Relaxed crystal structures

CsHf2Te6 (Immm), relaxed in r2SCAN+rVV10:
{"group": "Immm", "cell": {"a": 4.01, "b": 5.955, "c": 25.027}, "sites": [["Cs", "2a", 0, 0, 0], ["Hf", "4i", 0, 0, 0.184], ["Te", "4j", 0.5, 0, 0.2688], ["Te", "8l", 0, 0.2527, 0.3819]]}

RhTh3Te2 (C2/m), relaxed in r2SCAN+rVV10:
{"group": "C2/m", "cell": {"a": 7.54, "b": 12.996, "c": 7.825, "beta": 108.82}, "sites": [["Rh", "4g", 0, 0.3323, 0], ["Th", "4i", 0.2959, 0, 0.7923], ["Th", "8j", 0.2458, 0.3167, 0.7878], ["Te", "2a", 0, 0, 0], ["Te", "2d", 0, 0.5, 0.5], ["Te", "4h", 0, 0.1538, 0.5]]}

RhTh3Te2 (P4/mmm), relaxed in r2SCAN+rVV10:
{"group": "P4/mmm", "cell": {"a": 3.711, "c": 11.508}, "sites": [["Rh", "1a", 0, 0, 0], ["Th", "2h", 0.5, 0.5, 0.1464], ["Th", "1d", 0.5, 0.5, 0.5], ["Te", "2g", 0, 0, 0.3304]]}

Nd5GaTe4 (I4/m), relaxed in r2SCAN+rVV10:
{"group": "I4/m", "cell": {"a": 9.966, "c": 6.286}, "sites": [["Nd", "2a", 0, 0, 0], ["Nd", "8h", 0.2176, 0.4045, 0], ["Ga", "2b", 0, 0, 0.5], ["Te", "8h", 0.0942, 0.6969, 0]]}

Sc7As3Te6 (C2/m), relaxed in r2SCAN+rVV10:
{"group": "C2/m", "cell": {"a": 6.918, "b": 11.984, "c": 10.256, "beta": 103}, "sites": [["As", "2a", 0, 0, 0], ["As", "4g", 0, 0.3324, 0], ["Sc", "2d", 0, 0.5, 0.5], ["Sc", "4i", 0.3834, 0, 0.1503], ["Sc", "8j", 0.3847, 0.3332, 0.1537], ["Te", "4i", 0.7794, 0, 0.3293], ["Te", "8j", 0.7752, 0.3318, 0.3295]]}

La5InTe4 (I4/m), relaxed in r2SCAN+rVV10:
{"group": "I4/m", "cell": {"a": 10.275, "c": 6.478}, "sites": [["La", "2a", 0, 0, 0], ["La", "8h", 0.2044, 0.401, 0], ["In", "2b", 0, 0, 0.5], ["Te", "8h", 0.0985, 0.6984, 0]]}

La5InTe4 (I4/m), relaxed in PBEsol:
{"group": "I4/m", "cell": {"a": 10.146, "c": 6.398}, "sites": [["La", "2a", 0, 0, 0], ["La", "8h", 0.2005, 0.4004, 0], ["In", "2b", 0, 0, 0.5], ["Te", "8h", 0.0995, 0.6995, 0]]}

KNd3Te4 (R-3m), relaxed in r2SCAN+rVV10:
{"group": "R-3m", "cell": {"a": 4.522, "c": 46.16}, "sites": [["K", "3b", 0, 0, 0.5], ["Nd", "3a", 0, 0, 0], ["Nd", "6c", 0, 0, 0.2548], ["Te", "6c", 0, 0, 0.3725], ["Te", "6c", 0, 0, 0.1171]]}
